Relaxed surfaces of NaBaHfSbO6 (P4/nmm)

Miller indices refer to the conventional cell with roughly a = 5.7 Å, c = 8.1 Å. A slab's termination, or an adsorbate's site, needn't be the most stable one. Unless it was free, the lattice is the bulk crystal's, which may come from another functional.

A (001) slab (4 Ba, 4 Hf, 4 Na, 24 O and 4 Sb atoms), relaxed in r2SCAN with the first 20 atoms held:
40
Lattice="5.7275 0 0 0 5.7275 0 0 0 30.1185" pbc="T T F"
Na 0 0 12.018
O 0 2.864 11.959
Na 2.864 2.864 12.018
O 2.864 0 12.077
Hf 0 2.864 13.945
Sb 2.864 0 14.023
O 1.462 1.402 14.07
O 4.266 1.402 14.07
O 1.462 4.326 14.07
O 4.266 4.326 14.07
O 2.864 0 16.049
Ba 0 0 16.093
O 0 2.864 16.136
Ba 2.864 2.864 16.093
O 1.402 1.462 18.115
O 4.326 1.462 18.115
O 1.402 4.266 18.115
O 4.326 4.266 18.115
Hf 2.864 0 18.24
Sb 0 2.864 18.162
Ba 0 0 8.037
O 2.864 0 7.964
O 0 2.864 8.005
Ba 2.864 2.864 8.037
O 1.4 1.464 9.959
O 4.328 1.464 9.959
Sb 0 2.864 10.012
O 1.4 4.263 9.959
O 4.328 4.263 9.959
Hf 2.864 0 10.053
O 2.864 0 20.214
O 0 2.864 20.156
Na 0 0 20.434
Na 2.864 2.864 20.434
Sb 2.864 0 22.112
Hf 0 2.864 22.084
O 1.47 1.394 22.259
O 4.258 1.394 22.259
O 1.47 4.333 22.259
O 4.258 4.333 22.259

A (111) slab (6 Ba, 6 Hf, 6 Na, 36 O and 6 Sb atoms), relaxed in r2SCAN with the first 24 atoms held:
60
Lattice="8.0999 0 0 4.0499 9.0996 0 0 0 26.6801" pbc="T T F"
O 2.025 0.906 11.507
O 6.075 0.984 11.546
Na 4.05 5.495 11.527
Na 8.1 5.495 11.527
O 4.092 2.756 12.427
Sb 6.075 2.798 12.448
O 8.057 2.756 12.427
O 6.075 7.351 12.402
Hf 2.025 2.868 12.483
O 10.125 7.313 12.478
Ba 4.05 0.044 13.34
Ba 8.1 0.044 13.34
O 6.075 4.54 13.314
O 10.125 4.646 13.366
O 6.075 1.874 14.202
Hf 6.075 6.319 14.198
Sb 10.125 6.388 14.232
O 2.025 1.836 14.278
O 4.008 6.431 14.253
O 8.142 6.431 14.253
O 10.125 8.203 15.134
Na 4.05 3.692 15.153
Na 8.1 3.692 15.153
O 6.075 8.281 15.173
O 2.009 2.959 7.886
Na 4.014 7.613 8.33
O 4.167 4.563 8.5
O 8.08 4.62 8.715
Sb 2.059 4.563 8.845
O 6.206 0.206 8.874
O 5.934 9.01 8.885
Hf 6.097 4.737 9.057
Ba 3.944 1.555 9.212
O 10.305 6.399 9.327
Ba 8.18 1.75 9.54
O 5.944 6.372 9.921
Hf 10.102 8.217 10.504
O 6.068 3.552 10.565
O 2.071 3.819 10.619
Sb 6.061 8.215 10.632
O 8.046 8.185 10.624
O 4.067 8.184 10.708
Sb 2.039 0.972 16.048
O 4.033 1.003 15.973
O 8.154 1.001 16.057
O 6.028 5.367 16.061
O 10.132 5.634 16.115
Hf 6.098 0.97 16.176
O 2.156 2.815 16.759
Ba 8.019 7.437 17.14
O 5.895 2.788 17.353
Ba 4.155 7.632 17.468
Hf 2.003 4.449 17.623
O 2.166 0.177 17.795
Sb 6.041 4.624 17.835
O 9.993 8.981 17.806
O 8.119 4.567 17.965
O 3.933 4.623 18.18
Na 4.086 1.574 18.35
O 6.091 6.228 18.794

A (102) slab (8 Ba, 8 Hf, 8 Na, 48 O and 8 Sb atoms), relaxed in r2SCAN:
80
Lattice="5.7275 0 0 0 14.0576 0 0 0 29.0911" pbc="T T F"
O 2.609 4.155 7.376
O 2.817 11.58 7.447
Na 1.841 6.241 7.98
Ba 2.931 13.901 8.285
Hf 2.812 10.412 8.913
O 5.519 14.009 8.872
Sb 2.913 3.479 9.048
O 5.716 6.794 8.995
O 4.628 2.85 9.52
O 1.26 9.408 9.515
O 4.339 9.384 9.529
O 1.792 2.055 9.587
O 2.512 4.88 10.247
Sb 5.667 8.116 10.323
O 2.83 11.862 10.295
Hf 5.705 1.21 10.361
Ba 5.682 11.816 10.357
Na 5.703 4.942 10.545
O 4.06 0.203 11.23
O 1.276 13.974 11.34
O 4.262 7.143 11.366
O 1.357 7.208 11.405
Hf 2.79 5.899 12.015
O 5.657 9.435 11.956
O 0.092 2.349 12.126
Ba 2.816 9.384 12.119
Sb 2.804 13.015 12.092
Na 2.652 2.175 12.286
O 4.286 11.858 12.702
O 4.264 4.664 12.804
O 1.492 11.7 12.776
O 1.349 4.719 12.917
Na 5.641 0.193 13.536
Sb 5.669 3.524 13.639
Ba 5.663 7.107 13.741
Hf 5.681 10.67 13.718
O 2.784 14.052 13.741
O 2.789 7.091 13.825
O 4.248 2.425 14.526
O 4.199 9.426 14.492
O 1.335 2.411 14.599
O 1.385 9.412 14.565
Ba 2.8 4.729 15.35
O 5.652 4.745 15.266
Hf 2.817 1.167 15.373
O 5.648 11.842 15.35
Sb 2.805 8.313 15.453
Na 2.778 11.643 15.555
O 4.213 7.118 16.175
O 4.356 0.137 16.315
O 1.4 7.172 16.287
O 1.422 14.036 16.389
Na 5.516 9.662 16.805
Ba 5.679 2.452 16.972
O 2.956 9.487 16.965
Sb 5.668 12.879 16.999
O 2.793 2.402 17.135
Hf 5.654 5.938 17.077
O 4.221 4.629 17.686
O 1.398 4.694 17.725
O 4.14 11.92 17.751
O 1.196 11.634 17.861
Na 2.839 6.894 18.546
Ba 2.819 0.021 18.734
Hf 2.841 10.626 18.73
Sb 2.803 3.721 18.768
O 5.376 6.957 18.844
O 5.693 14.032 18.796
O 4.656 9.782 19.504
O 4.124 2.429 19.576
O 1.475 2.453 19.562
O 1.764 8.987 19.571
Sb 0.05 8.358 20.043
O 2.852 5.043 20.097
Hf 5.675 1.425 20.178
O 2.656 11.886 20.219
Ba 0.067 11.994 20.806
Na 4.705 5.595 21.111
O 5.68 0.257 21.644
O 5.473 7.682 21.715

A (001) slab (8 Ba, 8 Hf, 8 Na, 48 O and 8 Sb atoms), relaxed in r2SCAN with the first 32 atoms held:
80
Lattice="5.7275 0 0 0 11.4549 0 0 0 32.1851" pbc="T T F"
Hf 2.864 0 13.945
Hf 2.864 5.727 13.945
Sb 0 2.864 14.023
Sb 0 8.591 14.023
O 1.402 1.462 14.07
O 4.326 1.462 14.07
O 1.402 4.266 14.07
O 4.326 4.266 14.07
O 1.402 7.189 14.07
O 4.326 7.189 14.07
O 1.402 9.993 14.07
O 4.326 9.993 14.07
O 0 2.864 16.049
O 0 8.591 16.049
Ba 0 0 16.093
O 2.864 0 16.136
Ba 2.864 2.864 16.093
Ba 0 5.727 16.093
O 2.864 5.727 16.136
Ba 2.864 8.591 16.093
O 1.462 1.402 18.115
O 4.266 1.402 18.115
O 1.462 4.326 18.115
O 4.266 4.326 18.115
O 1.462 7.129 18.115
O 4.266 7.129 18.115
O 1.462 10.053 18.115
O 4.266 10.053 18.115
Sb 2.864 0 18.162
Hf 0 2.864 18.24
Sb 2.864 5.727 18.162
Hf 0 8.591 18.24
Ba 2.864 8.651 7.991
O 0 8.874 7.979
O 2.864 11.226 8.021
Ba 0 11.376 8.05
O 1.546 7.064 9.75
O 4.181 7.064 9.75
O 1.383 1.398 9.884
O 4.345 1.398 9.884
O 1.478 4.303 9.882
O 4.25 4.303 9.882
Hf 0 8.488 9.945
Sb 2.864 0.036 9.963
Sb 2.864 5.643 10.09
O 1.467 10.018 10.088
O 4.261 10.018 10.088
Hf 0 2.916 10.173
Na 0 11.167 11.839
O 2.864 0.132 11.94
Na 2.864 8.766 11.894
Na 2.864 2.649 11.968
O 2.864 5.745 11.974
O 0 2.921 12.077
O 0 8.46 12.059
Na 0 5.91 12.17
Na 2.864 8.409 20.015
O 2.864 5.859 20.126
O 2.864 11.397 20.108
Na 0 0.215 20.217
O 0 2.732 20.245
O 0 8.574 20.211
Na 2.864 3.152 20.346
Na 0 5.553 20.291
Hf 2.864 11.403 22.012
O 1.397 4.3 22.097
O 4.33 4.3 22.097
Sb 0 8.675 22.095
Sb 0 2.828 22.222
Hf 2.864 5.83 22.24
O 1.481 1.466 22.302
O 4.246 1.466 22.302
O 1.386 10.016 22.304
O 4.342 10.016 22.304
O 1.318 7.255 22.435
O 4.41 7.255 22.435
Ba 2.864 2.942 24.135
O 0 3.092 24.164
O 2.864 5.444 24.206
Ba 0 5.668 24.194

A (110) slab (12 Ba, 12 Hf, 12 Na, 72 O and 12 Sb atoms), relaxed in r2SCAN with the first 56 atoms held:
120
Lattice="8.0999 0 0 0 16.2973 0 0 0 28.0346" pbc="T T F"
O 2.025 2.052 11.95
O 6.075 6.097 11.95
O 2.025 10.2 11.95
O 6.075 14.246 11.95
Na 0 0 11.992
Na 4.05 0 11.992
O 6.075 2.052 12.035
Ba 0 4.074 11.992
Ba 4.05 4.074 11.992
O 2.025 6.097 12.035
Na 0 8.149 11.992
Na 4.05 8.149 11.992
O 6.075 10.2 12.035
Ba 0 12.223 11.992
Ba 4.05 12.223 11.992
O 2.025 14.246 12.035
O 6.075 0.059 14.017
Hf 2.025 1.927 14.017
Sb 6.075 2.005 14.017
O 4.092 2.052 14.017
O 8.057 2.052 14.017
O 6.075 4.03 14.017
O 2.025 4.118 14.017
O 0.042 6.097 14.017
Sb 2.025 6.144 14.017
O 4.008 6.097 14.017
Hf 6.075 6.222 14.017
O 2.025 8.089 14.017
O 6.075 8.208 14.017
Hf 2.025 10.075 14.017
O 4.092 10.2 14.017
Sb 6.075 10.153 14.017
O 8.057 10.2 14.017
O 6.075 12.179 14.017
O 2.025 12.267 14.017
O 0.042 14.246 14.017
O 4.008 14.246 14.017
Sb 2.025 14.293 14.017
Hf 6.075 14.371 14.017
O 2.025 16.238 14.017
Na 0 0 16.042
Na 4.05 0 16.042
O 6.075 2.052 16
Ba 0 4.074 16.042
Ba 4.05 4.074 16.042
O 2.025 6.097 16
Na 0 8.149 16.042
Na 4.05 8.149 16.042
O 6.075 10.2 16
Ba 0 12.223 16.042
Ba 4.05 12.223 16.042
O 2.025 14.246 16
O 2.025 2.052 16.085
O 6.075 6.097 16.085
O 2.025 10.2 16.085
O 6.075 14.246 16.085
O 6.075 2.155 7.928
Ba 4.051 4.222 7.867
Ba 8.098 4.222 7.867
O 2.025 5.77 7.948
O 2.025 2.017 8.002
O 6.075 5.862 8.024
Na 4.054 0.504 8.216
Na 8.096 0.504 8.216
O 6.075 16.062 9.452
Hf 2.025 6.247 9.814
O 2.025 8.304 9.825
O 2.025 16.245 9.847
Sb 2.025 2.018 9.94
Hf 6.075 2.047 9.873
Sb 6.075 6.165 9.914
O 0.038 10.259 9.919
O 4.012 10.259 9.919
O 2.025 12.164 9.928
O 6.075 12.291 9.921
O 4.079 14.233 9.885
O 8.071 14.233 9.885
O 0.037 1.928 10.045
O 4.013 1.928 10.045
O 2.025 4.001 10.041
O 4.093 6.05 10.034
O 8.057 6.05 10.034
O 6.075 8.155 10.019
Sb 2.025 10.187 10.034
Sb 6.075 14.234 10.018
O 6.075 4.062 10.063
Hf 6.075 10.083 10.069
Hf 2.025 14.293 10.082
O 6.075 0.007 18.016
Hf 6.075 1.934 17.965
Sb 2.025 2.038 18.001
Hf 2.025 6.144 17.952
Sb 6.075 6.085 18.017
O 0.037 10.077 17.989
O 4.013 10.077 17.989
O 2.025 12.15 17.994
O 6.075 12.21 17.971
O 4.093 14.199 18
O 8.057 14.199 18
O 0.038 2.11 18.115
O 4.012 2.11 18.115
O 2.025 4.015 18.106
O 6.075 4.142 18.113
O 4.079 6.084 18.15
O 8.071 6.084 18.15
Sb 2.025 10.167 18.094
Sb 6.075 14.313 18.12
O 2.025 0.156 18.21
O 2.025 8.096 18.187
Hf 6.075 10.195 18.162
Hf 2.025 14.396 18.22
O 6.075 7.913 18.583
Na 4.054 8.652 19.819
Na 8.096 8.652 19.819
O 2.025 10.166 20.032
O 6.075 14.011 20.01
O 6.075 10.304 20.106
O 2.025 13.918 20.087
Ba 4.051 12.37 20.167
Ba 8.098 12.37 20.167
